Relaxed structures: Bi(0001) on TaN(10−11) (ε-TaN structure)

The metal film is strained to fit the substrate, and the learned potential PET-MAD placed it. DFT then relaxed the substrate's upper half and the film's two nearest planes, with the rest of the film rigid.

The substrate's slab alone (48 N and 48 Ta atoms), relaxed in r2SCAN+rVV10:
96
Lattice="-8.2105 4.6691 0 -7.3649 -9.3381 0 0 0 31.7278" pbc="T T F"
N -7.51 -7.619 5.5
N -9.774 -2.95 5.5
N -3.827 -2.95 5.5
N -6.091 1.719 5.5
Ta -9.395 -7.481 6.058
Ta -11.659 -2.812 6.058
Ta -5.713 -2.812 6.058
Ta -7.976 1.857 6.058
N -13.296 -4.224 6.328
N -7.35 -4.224 6.328
N -9.614 0.445 6.328
N -3.667 0.445 6.328
Ta -12.552 -6.09 6.386
Ta -6.605 -6.09 6.386
Ta -8.869 -1.421 6.386
Ta -2.923 -1.421 6.386
Ta -15.36 -4.6 6.712
Ta -9.414 -4.6 6.712
Ta -11.678 0.069 6.712
Ta -5.731 0.069 6.712
N -10.728 -6.317 7.314
N -12.992 -1.648 7.314
N -7.045 -1.648 7.314
N -9.309 3.021 7.314
N -8.814 -8.29 7.854
N -11.078 -3.621 7.854
N -5.132 -3.621 7.854
N -7.396 1.048 7.854
Ta -13.176 -3.505 8.383
Ta -7.23 -3.505 8.383
Ta -9.493 1.164 8.383
Ta -3.547 1.164 8.383
Ta -7.935 -6.717 8.793
N -14.778 -4.896 8.791
N -8.832 -4.896 8.791
Ta -10.199 -2.048 8.793
Ta -4.252 -2.048 8.793
N -11.096 -0.227 8.791
N -5.149 -0.227 8.791
Ta -6.516 2.621 8.793
Ta -10.907 -5.292 9.193
Ta -4.96 -5.292 9.193
Ta -7.224 -0.623 9.193
Ta -1.278 -0.623 9.193
N -6.16 -7.003 9.752
N -8.424 -2.333 9.752
N -2.477 -2.333 9.752
N -4.741 2.336 9.752
N -12.509 -4.315 10.275
N -6.563 -4.315 10.275
N -8.827 0.354 10.275
N -2.88 0.354 10.275
Ta -14.594 -4.198 10.835
Ta -8.648 -4.198 10.835
Ta -10.912 0.472 10.835
Ta -4.965 0.472 10.835
Ta -9.37 -7.414 11.234
N -10.245 -5.582 11.237
Ta -11.634 -2.745 11.234
Ta -5.687 -2.745 11.234
N -12.509 -0.912 11.237
N -6.562 -0.912 11.237
Ta -7.951 1.924 11.234
N -8.826 3.757 11.237
Ta -12.329 -5.978 11.644
Ta -6.382 -5.978 11.644
Ta -8.646 -1.309 11.644
Ta -2.7 -1.308 11.644
N -7.589 -7.697 12.174
N -9.854 -3.028 12.174
N -3.907 -3.028 12.174
N -6.171 1.641 12.174
N -13.9 -4.974 12.714
N -7.954 -4.974 12.714
N -10.218 -0.305 12.714
N -4.271 -0.305 12.714
Ta -10.115 -4.943 13.316
Ta -4.169 -4.943 13.316
Ta -6.433 -0.274 13.316
Ta -0.487 -0.274 13.316
Ta -12.95 -3.401 13.642
Ta -7.003 -3.401 13.642
Ta -9.267 1.268 13.642
Ta -3.321 1.268 13.642
N -11.689 -6.329 13.7
N -5.743 -6.329 13.7
N -8.007 -1.66 13.7
N -2.06 -1.66 13.7
Ta -7.865 -6.741 13.97
Ta -10.129 -2.072 13.97
Ta -4.183 -2.072 13.97
Ta -6.447 2.597 13.97
N -8.924 -8.306 14.527
N -11.188 -3.637 14.527
N -5.242 -3.637 14.527
N -7.506 1.032 14.527

The strained film alone (36 Bi atoms), relaxed in r2SCAN+rVV10:
36
Lattice="-8.2105 4.6691 0 -7.3649 -9.3381 0 0 0 31.7278" pbc="T T F"
Bi -10.162 -5.572 16.624
Bi -14.267 -3.237 16.624
Bi -6.339 -3.237 16.624
Bi -10.444 -0.903 16.624
Bi -2.515 -0.903 16.624
Bi -6.621 1.432 16.624
Bi -8.708 -7.873 18.192
Bi -12.813 -5.539 18.192
Bi -4.884 -5.539 18.192
Bi -8.989 -3.204 18.192
Bi -5.166 -0.87 18.192
Bi -9.271 1.465 18.192
Bi -7.597 -5.379 20.609
Bi -11.702 -3.044 20.609
Bi -3.773 -3.044 20.609
Bi -7.878 -0.71 20.609
Bi -4.055 1.625 20.609
Bi -8.16 3.96 20.609
Bi -6.134 -7.713 22.221
Bi -10.239 -5.379 22.221
Bi -6.416 -3.044 22.221
Bi -10.521 -0.71 22.221
Bi -2.593 -0.71 22.221
Bi -6.698 1.625 22.221
Bi -8.777 -7.713 24.62
Bi -12.882 -5.379 24.62
Bi -4.954 -5.379 24.62
Bi -9.059 -3.044 24.62
Bi -5.236 -0.71 24.62
Bi -9.341 1.625 24.62
Bi -7.597 -5.379 26.233
Bi -11.702 -3.044 26.233
Bi -3.773 -3.044 26.233
Bi -7.878 -0.71 26.233
Bi -4.055 1.625 26.233
Bi -8.16 3.96 26.233
